Relaxed structures: C2/m NbAs2(10-1) on Fm-3m SrS(100)

5 cells of NbAs2(10-1) on 8 of SrS(100), with [101] along [011]; the film is strained by +0.1% and −2.7% in the plane and +1.1% along its normal. The learned potential PET-MAD placed the film on the substrate, for up to three pairs of terminations. DFT then relaxed up to 6 Å on each side of the interface, with the rest of the substrate held and the rest of the film rigid, and the same atoms of each slab alone.

The interface (80 As, 40 Nb, 48 S and 48 Sr atoms), relaxed in r2SCAN+rVV10:
216
Lattice="8.5205 0 0 0 17.041 0 0 0 44.8" pbc="T T F"
S 0.004 0.003 6.561
S 4.264 0.003 6.561
Sr 2.134 2.133 6.607
Sr 6.394 2.133 6.607
S 0.004 4.264 6.561
S 4.264 4.264 6.561
Sr 2.134 6.393 6.607
Sr 6.394 6.393 6.607
S 0.004 8.524 6.561
S 4.264 8.524 6.561
Sr 2.134 10.653 6.607
Sr 6.394 10.653 6.607
S 0.004 12.784 6.561
S 4.264 12.784 6.561
Sr 2.134 14.913 6.607
Sr 6.394 14.913 6.607
Sr 0.005 0.004 9.549
Sr 4.265 0.004 9.549
Sr 0.005 4.264 9.549
Sr 4.265 4.264 9.549
Sr 0.005 8.524 9.549
Sr 4.265 8.524 9.549
Sr 0.005 12.785 9.549
Sr 4.265 12.785 9.549
S 2.133 2.134 9.564
S 6.393 2.134 9.564
S 2.133 6.395 9.564
S 6.393 6.395 9.564
S 2.133 10.655 9.564
S 6.393 10.655 9.564
S 2.133 14.915 9.564
S 6.393 14.915 9.564
S 0 0 12.571
S 4.26 0 12.571
Sr 2.13 2.13 12.571
Sr 6.39 2.13 12.571
S 0 4.26 12.571
S 4.26 4.26 12.571
Sr 2.13 6.39 12.571
Sr 6.39 6.39 12.571
S 0 8.521 12.571
S 4.26 8.521 12.571
Sr 2.13 10.651 12.571
Sr 6.39 10.651 12.571
S 0 12.781 12.571
S 4.26 12.781 12.571
Sr 2.13 14.911 12.571
Sr 6.39 14.911 12.571
Sr 0 0 15.583
Sr 4.26 0 15.583
S 2.13 2.13 15.583
S 6.39 2.13 15.583
Sr 0 4.26 15.583
Sr 4.26 4.26 15.583
S 2.13 6.39 15.583
S 6.39 6.39 15.583
Sr 0 8.521 15.583
Sr 4.26 8.521 15.583
S 2.13 10.651 15.583
S 6.39 10.651 15.583
Sr 0 12.781 15.583
Sr 4.26 12.781 15.583
S 2.13 14.911 15.583
S 6.39 14.911 15.583
S 8.515 12.777 18.541
Sr 2.151 2.132 18.598
Sr 6.383 2.131 18.601
S 0 4.262 18.591
S 4.273 4.263 18.625
Sr 2.15 6.383 18.596
Sr 6.382 6.387 18.607
S 4.273 8.525 18.612
S 8.517 8.525 18.552
Sr 2.151 10.648 18.586
Sr 6.38 10.649 18.614
S 4.274 12.777 18.609
Sr 2.151 14.915 18.59
Sr 6.381 14.912 18.611
S 4.273 17.034 18.618
S 8.519 17.034 18.572
Sr 0.044 12.786 21.442
Sr 0.038 0.019 21.507
Sr 0.042 8.502 21.463
S 2.151 2.127 21.569
S 6.392 2.113 21.6
Sr 0.035 4.246 21.552
S 2.143 6.39 21.573
S 6.397 6.425 21.64
Sr 4.236 8.524 21.64
S 2.132 10.649 21.564
Sr 4.232 12.777 21.633
S 2.136 14.909 21.569
Sr 4.244 4.26 21.68
S 6.405 10.663 21.731
S 6.402 14.874 21.687
Sr 4.242 17.035 21.658
As 8.316 2.344 24.487
As 8.313 5.705 24.488
As 8.315 9.122 24.494
As 8.318 12.563 24.498
As 8.311 15.997 24.49
As 4.663 2.341 24.871
As 4.659 5.709 24.878
As 4.644 9.121 24.903
As 4.639 12.564 24.911
As 4.652 15.995 24.891
Nb 6.523 10.846 25.542
Nb 6.538 0.637 25.603
Nb 6.543 4.029 25.619
Nb 6.532 7.428 25.577
Nb 6.527 14.269 25.557
Nb 0.94 0.637 26.192
Nb 0.941 4.029 26.205
Nb 0.938 7.429 26.177
Nb 0.935 10.847 26.163
Nb 0.936 14.268 26.168
As 2.946 2.335 26.573
As 2.94 5.724 26.575
As 2.924 9.133 26.588
As 2.92 12.56 26.593
As 2.932 15.98 26.58
As 7.738 5.741 27.346
As 7.724 9.148 27.327
As 7.721 12.554 27.322
As 7.731 15.961 27.337
As 7.743 2.329 27.354
As 5.372 0.627 28.036
As 5.37 4.034 28.04
As 5.374 7.442 28.03
As 5.377 10.85 28.022
As 5.376 14.26 28.025
As 1.71 0.627 28.707
As 1.711 4.034 28.713
As 1.708 7.442 28.7
As 1.706 10.851 28.694
As 1.706 14.26 28.696
Nb 3.64 2.33 29.209
Nb 3.64 5.742 29.207
Nb 3.641 9.15 29.204
Nb 3.641 12.555 29.204
Nb 3.64 15.962 29.205
Nb 6.547 2.33 29.787
Nb 6.547 5.738 29.787
Nb 6.547 9.146 29.787
Nb 6.547 12.554 29.787
Nb 6.547 15.963 29.787
As 8.488 0.611 30.342
As 8.488 4.019 30.342
As 8.488 7.427 30.342
As 8.488 10.835 30.342
As 8.488 14.244 30.342
As 4.838 0.628 30.982
As 4.838 4.036 30.982
As 4.838 7.444 30.982
As 4.838 10.852 30.982
As 4.838 14.261 30.982
As 2.476 2.339 31.702
As 2.476 5.747 31.702
As 2.476 9.155 31.702
As 2.476 12.564 31.702
As 2.476 15.972 31.702
As 7.348 2.348 32.339
As 7.348 5.756 32.339
As 7.348 9.165 32.339
As 7.348 12.573 32.339
As 7.348 15.981 32.339
Nb 0.769 0.635 32.892
Nb 0.769 4.044 32.892
Nb 0.769 7.452 32.892
Nb 0.769 10.86 32.892
Nb 0.769 14.268 32.892
Nb 3.69 0.635 33.475
Nb 3.69 4.043 33.475
Nb 3.69 7.452 33.475
Nb 3.69 10.86 33.475
Nb 3.69 14.268 33.475
As 5.629 2.336 33.995
As 5.629 5.745 33.995
As 5.629 9.153 33.995
As 5.629 12.561 33.995
As 5.629 15.969 33.995
As 1.991 2.338 34.639
As 1.991 5.747 34.639
As 1.991 9.155 34.639
As 1.991 12.563 34.639
As 1.991 15.971 34.639
As 8.142 0.635 35.314
As 8.142 4.043 35.314
As 8.142 7.452 35.314
As 8.142 10.86 35.314
As 8.142 14.268 35.314
As 4.447 0.636 36.12
As 4.447 4.044 36.12
As 4.447 7.452 36.12
As 4.447 10.861 36.12
As 4.447 14.269 36.12
Nb 6.463 2.339 36.506
Nb 6.463 5.747 36.506
Nb 6.463 9.155 36.506
Nb 6.463 12.564 36.506
Nb 6.463 15.972 36.506
Nb 0.857 2.34 37.052
Nb 0.857 5.749 37.052
Nb 0.857 9.157 37.052
Nb 0.857 12.565 37.052
Nb 0.857 15.973 37.052
As 2.716 0.635 37.781
As 2.716 4.043 37.781
As 2.716 7.451 37.781
As 2.716 10.86 37.781
As 2.716 14.268 37.781
As 7.626 0.636 38.21
As 7.626 4.044 38.21
As 7.626 7.452 38.21
As 7.626 10.86 38.21
As 7.626 14.268 38.21

The strained slab of C2/m NbAs2(10-1) alone (80 As and 40 Nb atoms), relaxed in r2SCAN+rVV10:
120
Lattice="8.5205 0 0 0 17.041 0 0 0 26.88" pbc="T T F"
As 8.349 2.328 6.529
As 8.35 5.737 6.529
As 8.35 9.145 6.529
As 8.349 12.553 6.529
As 8.349 15.961 6.529
As 4.721 2.329 7.056
As 4.721 5.737 7.056
As 4.721 9.145 7.056
As 4.721 12.553 7.056
As 4.721 15.961 7.056
Nb 6.579 0.624 7.699
Nb 6.579 4.033 7.699
Nb 6.579 7.441 7.699
Nb 6.579 10.849 7.699
Nb 6.579 14.257 7.699
Nb 0.968 0.624 8.255
Nb 0.968 4.033 8.255
Nb 0.968 7.441 8.255
Nb 0.968 10.849 8.255
Nb 0.968 14.257 8.255
As 2.958 2.329 8.695
As 2.958 5.737 8.695
As 2.958 9.145 8.695
As 2.958 12.553 8.695
As 2.958 15.962 8.695
As 7.786 2.329 9.436
As 7.786 5.737 9.436
As 7.786 9.145 9.436
As 7.786 12.553 9.436
As 7.786 15.962 9.436
As 5.422 0.625 10.139
As 5.422 4.034 10.139
As 5.422 7.442 10.139
As 5.422 10.85 10.139
As 5.422 14.258 10.139
As 1.749 0.626 10.791
As 1.749 4.034 10.791
As 1.749 7.442 10.791
As 1.749 10.85 10.791
As 1.749 14.258 10.791
Nb 3.682 2.331 11.309
Nb 3.682 5.739 11.309
Nb 3.682 9.147 11.309
Nb 3.682 12.555 11.309
Nb 3.682 15.964 11.309
Nb 6.593 2.329 11.888
Nb 6.593 5.737 11.888
Nb 6.593 9.146 11.888
Nb 6.593 12.554 11.888
Nb 6.593 15.962 11.888
As 0.013 0.61 12.442
As 0.013 4.018 12.442
As 0.013 7.427 12.442
As 0.013 10.835 12.442
As 0.013 14.243 12.442
As 4.884 0.627 13.082
As 4.884 4.035 13.082
As 4.884 7.443 13.082
As 4.884 10.852 13.082
As 4.884 14.26 13.082
As 2.522 2.338 13.803
As 2.522 5.747 13.803
As 2.522 9.155 13.803
As 2.522 12.563 13.803
As 2.522 15.971 13.803
As 7.394 2.347 14.439
As 7.394 5.756 14.439
As 7.394 9.164 14.439
As 7.394 12.572 14.439
As 7.394 15.98 14.439
Nb 0.814 0.635 14.993
Nb 0.814 4.043 14.993
Nb 0.814 7.451 14.993
Nb 0.814 10.86 14.993
Nb 0.814 14.268 14.993
Nb 3.736 0.635 15.576
Nb 3.736 4.043 15.576
Nb 3.736 7.451 15.576
Nb 3.736 10.859 15.576
Nb 3.736 14.267 15.576
As 5.674 2.336 16.096
As 5.674 5.744 16.096
As 5.674 9.152 16.096
As 5.674 12.56 16.096
As 5.674 15.969 16.096
As 2.037 2.338 16.739
As 2.037 5.746 16.739
As 2.037 9.154 16.739
As 2.037 12.562 16.739
As 2.037 15.971 16.739
As 8.188 0.635 17.414
As 8.188 4.043 17.414
As 8.188 7.451 17.414
As 8.188 10.859 17.414
As 8.188 14.268 17.414
As 4.492 0.635 18.22
As 4.492 4.044 18.22
As 4.492 7.452 18.22
As 4.492 10.86 18.22
As 4.492 14.268 18.22
Nb 6.509 2.338 18.607
Nb 6.509 5.747 18.607
Nb 6.509 9.155 18.607
Nb 6.509 12.563 18.607
Nb 6.509 15.971 18.607
Nb 0.903 2.34 19.153
Nb 0.903 5.748 19.153
Nb 0.903 9.156 19.153
Nb 0.903 12.564 19.153
Nb 0.903 15.973 19.153
As 2.761 0.634 19.881
As 2.761 4.043 19.881
As 2.761 7.451 19.881
As 2.761 10.859 19.881
As 2.761 14.267 19.881
As 7.672 0.635 20.311
As 7.672 4.043 20.311
As 7.672 7.451 20.311
As 7.672 10.86 20.311
As 7.672 14.268 20.311
